Relaxed structures: Fd-3m MgAl2O4(111) on Pnnm FeP2(001)

2 cells of MgAl2O4(111) on 2 of FeP2(001), with [1-10] along [010]; the film is strained by −0.4% and −1.4% in the plane and +0.5% along its normal. The learned potential PET-MAD placed the film on the substrate, for up to three pairs of terminations. DFT then relaxed up to 6 Å on each side of the interface, with the rest of the substrate held and the rest of the film rigid, and the same atoms of each slab alone.

The interface (32 Al, 34 Fe, 16 Mg, 64 O and 68 P atoms), relaxed in r2SCAN+rVV10:
214
Lattice="0 5.6211 0 -9.8365 0 0 0 0 53.76" pbc="T T F"
Fe -9.833 0.001 6.55
Fe -4.915 0.001 6.55
P -9.035 2.02 6.537
P -4.117 2.02 6.537
P -5.71 3.601 6.533
P -0.792 3.601 6.533
P -6.534 0.743 7.735
P -1.616 0.743 7.735
P -8.213 4.885 7.731
P -3.294 4.885 7.731
Fe -7.375 2.813 7.761
Fe -2.457 2.813 7.761
P -8.996 2.074 9.138
P -4.078 2.074 9.138
P -5.756 3.555 9.138
P -0.838 3.555 9.138
Fe -9.834 0.002 9.161
Fe -4.915 0.002 9.161
P -6.535 0.731 10.478
P -1.617 0.731 10.478
Fe -7.377 2.811 10.48
Fe -2.459 2.811 10.48
P -8.218 4.89 10.478
P -3.299 4.89 10.478
Fe -4.918 0 11.822
Fe 0 0 11.822
P -8.996 2.076 11.822
P -4.078 2.076 11.822
P -5.758 3.545 11.822
P -0.84 3.545 11.822
P -6.537 0.735 13.177
P -1.619 0.735 13.177
Fe -7.377 2.811 13.177
Fe -2.459 2.811 13.177
P -8.217 4.886 13.177
P -3.299 4.886 13.177
Fe -4.918 0 14.533
Fe 0 0 14.533
P -8.996 2.076 14.533
P -4.078 2.076 14.533
P -5.758 3.545 14.533
P -0.84 3.545 14.533
P -6.537 0.735 15.888
P -1.619 0.735 15.888
Fe -7.377 2.811 15.888
Fe -2.459 2.811 15.888
P -8.217 4.886 15.888
P -3.299 4.886 15.888
Fe -4.918 0 17.243
Fe 0 0 17.243
P -8.996 2.076 17.243
P -4.078 2.076 17.243
P -5.758 3.545 17.243
P -0.84 3.545 17.243
P -6.537 0.735 18.599
P -1.619 0.735 18.599
Fe -7.377 2.811 18.599
Fe -2.459 2.811 18.599
P -8.217 4.886 18.599
P -3.299 4.886 18.599
Fe -4.918 0 19.954
Fe 0 0 19.954
P -8.996 2.076 19.954
P -4.078 2.076 19.954
P -5.758 3.545 19.954
P -0.84 3.545 19.954
P -6.537 0.735 21.309
P -1.619 0.735 21.309
Fe -7.377 2.811 21.309
Fe -2.459 2.811 21.309
P -8.217 4.886 21.309
P -3.299 4.886 21.309
Fe -4.918 0 22.665
Fe 0 0 22.665
P -8.996 2.076 22.665
P -4.078 2.076 22.665
P -5.758 3.545 22.665
P -0.84 3.545 22.665
P -1.611 0.738 24.042
Fe -7.398 2.812 24.01
Fe -2.451 2.802 24
P -8.248 4.884 24.038
P -3.273 4.862 24.039
P -6.534 0.705 24.06
P -5.755 3.471 25.219
P -4.06 2.015 25.317
Fe -0.009 0.037 25.422
P -9.036 2.117 25.393
P -0.864 3.57 25.446
Fe -4.882 5.524 25.411
Fe -7.438 2.852 26.713
P -6.632 0.775 26.815
P -8.266 4.904 26.76
P -1.422 0.848 26.926
P -3.136 5.008 26.995
Fe -2.204 2.921 27.058
P -5.647 3.822 27.418
P -4.182 2.065 27.51
Fe -4.964 0.121 28.001
Fe -9.669 0.051 28.263
P -8.803 2.061 28.283
P -0.646 3.593 28.433
Al -3.777 3.657 29.142
Mg -2.416 0.779 29.393
Mg -7.118 3.722 29.44
O -8.204 2.158 29.952
O -8.231 5.107 30.029
O -5.554 0.644 30.141
O -0.629 0.679 30.121
O -5.362 3.511 30.187
O -0.763 3.486 30.186
O -3.196 2.294 30.276
O -3.15 4.844 30.32
Al -7.248 0.691 31.052
Al -9.748 2.077 31.176
Al -4.8 2.085 31.234
Al -9.699 4.961 31.167
Al -4.805 4.935 31.295
Al -2.36 3.527 31.392
O -8.86 0.75 32.109
O -6.39 1.95 32.221
O -9.08 3.519 32.246
O -1.405 2.252 32.34
O -4 3.525 32.285
O -1.384 4.777 32.346
O -6.391 5.072 32.277
O -4.189 0.718 32.364
Mg -2.359 0.699 32.981
Mg -7.278 3.501 32.961
Al -5.661 0.709 33.553
Al -0.679 3.52 33.568
Mg -8.905 0.71 34.087
Mg -3.991 3.519 34.198
O -7.099 0.712 34.768
O -4.909 1.971 34.773
O -9.825 2.26 34.774
O -2.181 3.523 34.768
O -9.827 4.782 34.773
O -4.907 5.071 34.774
O -2.365 0.711 34.903
O -7.283 3.522 34.903
Al -3.999 0.71 35.88
Al -6.457 2.116 35.88
Al -1.541 2.117 35.879
Al -8.917 3.521 35.88
Al -6.459 4.928 35.879
Al -1.539 4.927 35.88
O -5.633 0.71 36.857
O -0.715 3.521 36.857
O -0.901 0.711 36.99
O -3.09 1.973 36.985
O -8.006 2.26 36.987
O -5.819 3.521 36.99
O -8.009 4.783 36.985
O -3.088 5.07 36.987
Mg -8.926 0.711 37.648
Mg -4.008 3.521 37.648
Al -2.36 0.711 38.218
Al -7.278 3.522 38.218
Mg -5.63 0.711 38.788
Mg -0.712 3.521 38.788
O -3.82 0.712 39.444
O -1.63 1.971 39.45
O -8.739 3.523 39.444
O -6.548 4.782 39.45
O -6.546 2.26 39.451
O -1.628 5.071 39.451
O -8.922 0.711 39.579
O -4.004 3.522 39.579
Al -0.72 0.71 40.557
Al -8.099 2.117 40.555
Al -3.179 2.116 40.556
Al -5.638 3.521 40.557
Al -8.097 4.927 40.556
Al -3.18 4.928 40.555
O -2.354 0.71 41.534
O -7.272 3.521 41.534
O -7.458 0.711 41.667
O -9.648 1.973 41.662
O -4.728 2.26 41.663
O -2.54 3.521 41.667
O -4.73 4.783 41.662
O -9.646 5.07 41.663
Mg -5.651 0.71 42.407
Mg -0.729 3.521 42.361
Al -8.936 0.711 42.912
Al -3.988 3.523 42.889
Mg -2.32 0.713 43.501
Mg -7.329 3.52 43.45
O -0.517 0.71 44.093
O -8.159 1.962 44.093
O -3.333 2.244 44.09
O -5.527 3.523 44.134
O -3.334 4.803 44.087
O -8.159 5.079 44.093
O -0.776 3.52 44.25
O -5.664 0.714 44.427
Al -7.424 0.709 45.203
Al -4.778 2.187 45.221
Al -4.776 4.861 45.219
Al -9.812 2.12 45.329
Al -9.811 4.919 45.329
Al -2.338 3.52 45.353
O -8.919 0.71 46.207
O -1.541 2.188 46.235
O -9.071 3.519 46.199
O -4.038 3.523 46.2
O -1.54 4.851 46.235
O -4.144 0.71 46.511
O -6.397 2.022 46.522
O -6.401 5.026 46.511
Mg -2.285 0.709 46.944
Mg -7.444 3.523 46.914
Al -5.653 0.709 47.324

The strained slab of Fd-3m MgAl2O4(111) alone (32 Al, 16 Mg and 64 O atoms), relaxed in r2SCAN+rVV10:
112
Lattice="0 5.6211 0 -9.8365 0 0 0 0 32" pbc="T T F"
Al -4.039 3.476 6.983
Mg -2.197 0.667 7.31
Mg -7.429 3.476 7.278
O -3.283 2.137 7.622
O -3.285 4.819 7.615
O -5.567 3.475 7.675
O -5.646 0.666 7.999
O -0.575 0.666 7.999
O -8.141 1.991 7.979
O -0.77 3.475 7.988
O -8.141 4.962 7.98
Al -7.348 0.666 8.876
Al -9.703 2.06 8.898
Al -9.704 4.892 8.898
Al -4.916 1.988 9.001
Al -2.226 3.475 9.033
Al -4.916 4.967 9.001
O -4.006 3.478 9.731
O -8.898 0.665 9.979
O -4.139 0.667 10.056
O -6.343 1.947 10.119
O -1.518 2.22 10.112
O -9.161 3.477 10.109
O -1.518 4.732 10.111
O -6.343 5.006 10.12
Mg -7.362 3.477 10.736
Mg -2.345 0.665 10.783
Al -0.729 3.477 11.325
Al -5.696 0.666 11.35
Mg -4.021 3.477 11.835
Mg -8.945 0.666 11.883
O -7.134 0.668 12.55
O -2.216 3.478 12.55
O -4.944 1.927 12.555
O -0.024 2.216 12.556
O -0.026 4.737 12.555
O -4.942 5.027 12.556
O -2.4 0.667 12.684
O -7.318 3.478 12.684
Al -4.034 0.666 13.662
Al -6.493 2.072 13.661
Al -1.576 2.073 13.661
Al -8.952 3.476 13.662
Al -6.494 4.883 13.661
Al -1.574 4.883 13.661
O -5.668 0.666 14.639
O -0.75 3.477 14.639
O -0.936 0.667 14.772
O -3.126 1.929 14.767
O -8.041 2.216 14.769
O -5.854 3.477 14.772
O -8.044 4.739 14.767
O -3.123 5.026 14.769
Mg -8.961 0.667 15.43
Mg -4.043 3.477 15.43
Al -2.395 0.667 16
Al -7.313 3.478 16
Mg -5.665 0.666 16.57
Mg -0.747 3.477 16.57
O -3.855 0.668 17.226
O -1.665 1.927 17.232
O -6.582 2.216 17.233
O -8.774 3.478 17.226
O -6.584 4.737 17.232
O -1.663 5.027 17.233
O -8.957 0.667 17.361
O -4.039 3.478 17.361
Al -0.755 0.666 18.339
Al -8.134 2.073 18.337
Al -3.214 2.072 18.338
Al -5.673 3.476 18.339
Al -8.132 4.883 18.338
Al -3.216 4.883 18.337
O -2.389 0.666 19.316
O -7.307 3.477 19.316
O -7.494 0.667 19.449
O -9.683 1.929 19.444
O -4.763 2.216 19.445
O -2.575 3.477 19.449
O -4.765 4.739 19.444
O -9.681 5.026 19.445
Mg -0.764 3.477 20.143
Mg -5.687 0.666 20.189
Al -8.971 0.667 20.694
Al -4.023 3.478 20.671
Mg -7.365 3.476 21.232
Mg -2.355 0.668 21.283
O -0.552 0.666 21.875
O -8.194 1.918 21.875
O -3.368 2.199 21.872
O -5.562 3.479 21.916
O -3.369 4.759 21.869
O -8.194 5.035 21.875
O -0.811 3.476 22.032
O -5.699 0.67 22.209
Al -7.46 0.665 22.985
Al -4.813 2.143 23.003
Al -4.811 4.817 23.001
Al -0.011 2.076 23.111
Al -2.373 3.476 23.135
Al -0.01 4.875 23.111
O -8.954 0.666 23.989
O -1.576 2.144 24.017
O -9.107 3.475 23.981
O -4.073 3.479 23.982
O -1.575 4.807 24.017
O -4.179 0.666 24.293
O -6.432 1.978 24.304
O -6.436 4.982 24.293
Mg -2.32 0.664 24.725
Mg -7.479 3.479 24.696
Al -5.688 0.665 25.106
